Relaxed crystal structures

Y2PdAs2 (P63mc), relaxed in r2SCAN:
{"group": "P6_3mc", "cell": {"a": 4.258, "c": 14.017}, "sites": [["Y", "2b", "1/3", "2/3", 0], ["Y", "2b", "1/3", "2/3", 0.2677], ["Pd", "2a", 0, 0, 0.1213], ["As", "2a", 0, 0, 0.3874], ["As", "2b", "1/3", "2/3", 0.6436]]}

K2PtAs2 (Cmcm), relaxed in r2SCANh:
{"group": "Cmcm", "cell": {"a": 6.454, "b": 14.228, "c": 6.136}, "sites": [["K", "4c", 0, 0.2034, 0.25], ["K", "4c", 0, 0.5797, 0.25], ["Pt", "4a", 0, 0, 0], ["As", "8g", 0.1868, 0.8895, 0.25]]}

Ba2CdAs2 (Cmc21), relaxed in r2SCAN:
{"group": "Cmc2_1", "cell": {"a": 4.615, "b": 17.501, "c": 8.143}, "sites": [["Ba", "4a", 0, 0.0386, 0], ["Ba", "4a", 0, 0.2041, 0.3377], ["Cd", "4a", 0, 0.4058, 0.1481], ["As", "4a", 0, 0.171, 0.7283], ["As", "4a", 0, 0.4401, 0.8012]]}

Si3As4 (Cm), no spin, relaxed in r2SCAN:
{"group": "Cm", "cell": {"a": 10.688, "b": 15.05, "c": 9.225, "beta": 125.35}, "sites": [["Si", "2a", 0, 0, 0], ["Si", "2a", 0.2435, 0, 0.6996], ["Si", "4b", 0.1174, 0.1217, 0.9571], ["Si", "4b", 0.1223, 0.3742, 0.9533], ["Si", "4b", 0.3684, 0.3752, 0.4483], ["Si", "4b", 0.3703, 0.1264, 0.4501], ["Si", "4b", 0.4961, 0.2504, 0.2017], ["As", "2a", 0.2212, 0, 0.4225], ["As", "2a", 0.4972, 0, 0.9752], ["As", "2a", 0.7104, 0, 0.4086], ["As", "2a", 0.7545, 0, 0.7116], ["As", "4b", 0.129, 0.137, 0.7036], ["As", "4b", 0.1332, 0.3572, 0.7015], ["As", "4b", 0.2452, 0.2501, 0.4779], ["As", "4b", 0.383, 0.1134, 0.2012], ["As", "4b", 0.3855, 0.3893, 0.2008], ["As", "4b", 0.4719, 0.2496, 0.9275]]}

Si3As4 (P-43m), no spin, relaxed in r2SCAN:
{"group": "P-43m", "cell": {"a": 5.328}, "sites": [["Si", "3c", 0, 0.5, 0.5], ["As", "4e", 0.2241, 0.2241, 0.2241]]}

Rb2SiAs2 (Ibam), relaxed in r2SCAN:
{"group": "Ibam", "cell": {"a": 7.308, "b": 13.882, "c": 6.404}, "sites": [["Rb", "8j", 0.1646, 0.3553, 0], ["Si", "4a", 0, 0, 0.25], ["As", "8j", 0.1602, 0.0957, 0]]}

K2GeAs2 (Ibam), relaxed in r2SCAN:
{"group": "Ibam", "cell": {"a": 7.022, "b": 13.391, "c": 6.569}, "sites": [["K", "8j", 0.1666, 0.3576, 0], ["Ge", "4a", 0, 0, 0.25], ["As", "8j", 0.1718, 0.103, 0]]}

Cs2PdAs2 (Cmcm), relaxed in r2SCAN:
{"group": "Cmcm", "cell": {"a": 7.103, "b": 15.142, "c": 6.399}, "sites": [["Cs", "4c", 0, 0.2078, 0.25], ["Cs", "4c", 0, 0.5864, 0.25], ["Pd", "4a", 0, 0, 0], ["As", "8g", 0.1688, 0.8994, 0.25]]}

Cs2PtAs2 (Cmcm), relaxed in r2SCAN:
{"group": "Cmcm", "cell": {"a": 7.042, "b": 15.005, "c": 6.523}, "sites": [["Cs", "4c", 0, 0.2061, 0.25], ["Cs", "4c", 0, 0.5863, 0.25], ["Pt", "4a", 0, 0, 0], ["As", "8g", 0.1714, 0.9015, 0.25]]}

Sr2CdAs2 (Cmc21), relaxed in r2SCAN:
{"group": "Cmc2_1", "cell": {"a": 4.46, "b": 16.96, "c": 7.668}, "sites": [["Sr", "4a", 0, 0.0349, 0], ["Sr", "4a", 0, 0.203, 0.3438], ["Cd", "4a", 0, 0.4045, 0.1561], ["As", "4a", 0, 0.175, 0.7475], ["As", "4a", 0, 0.4372, 0.7948]]}

Ca2CdAs2 (Cm), relaxed in r2SCAN:
{"group": "Cm", "cell": {"a": 21.541, "b": 4.301, "c": 14.379, "beta": 109.97}, "sites": [["Ca", "2a", 0, 0, 0], ["Ca", "2a", 0.0097, 0, 0.2433], ["Ca", "2a", 0.0417, 0, 0.5135], ["Ca", "2a", 0.0679, 0, 0.7862], ["Ca", "2a", 0.1716, 0, 0.1727], ["Ca", "2a", 0.2993, 0, 0.4304], ["Ca", "2a", 0.3304, 0, 0.1533], ["Ca", "2a", 0.7036, 0, 0.597], ["Ca", "2a", 0.7326, 0, 0.8646], ["Ca", "2a", 0.8751, 0, 0.7509], ["Cd", "2a", 0.3672, 0, 0.9278], ["Cd", "2a", 0.4596, 0, 0.6359], ["Cd", "2a", 0.6125, 0, 0.9828], ["Cd", "2a", 0.6599, 0, 0.3339], ["Cd", "2a", 0.8943, 0, 0.366], ["As", "2a", 0.1587, 0, 0.4388], ["As", "2a", 0.1837, 0, 0.9749], ["As", "2a", 0.2757, 0, 0.7451], ["As", "2a", 0.4627, 0, 0.3441], ["As", "2a", 0.4801, 0, 0.8471], ["As", "2a", 0.5684, 0, 0.1447], ["As", "2a", 0.59, 0, 0.6641], ["As", "2a", 0.7676, 0, 0.2602], ["As", "2a", 0.8765, 0, 0.0423], ["As", "2a", 0.8872, 0, 0.5555]]}
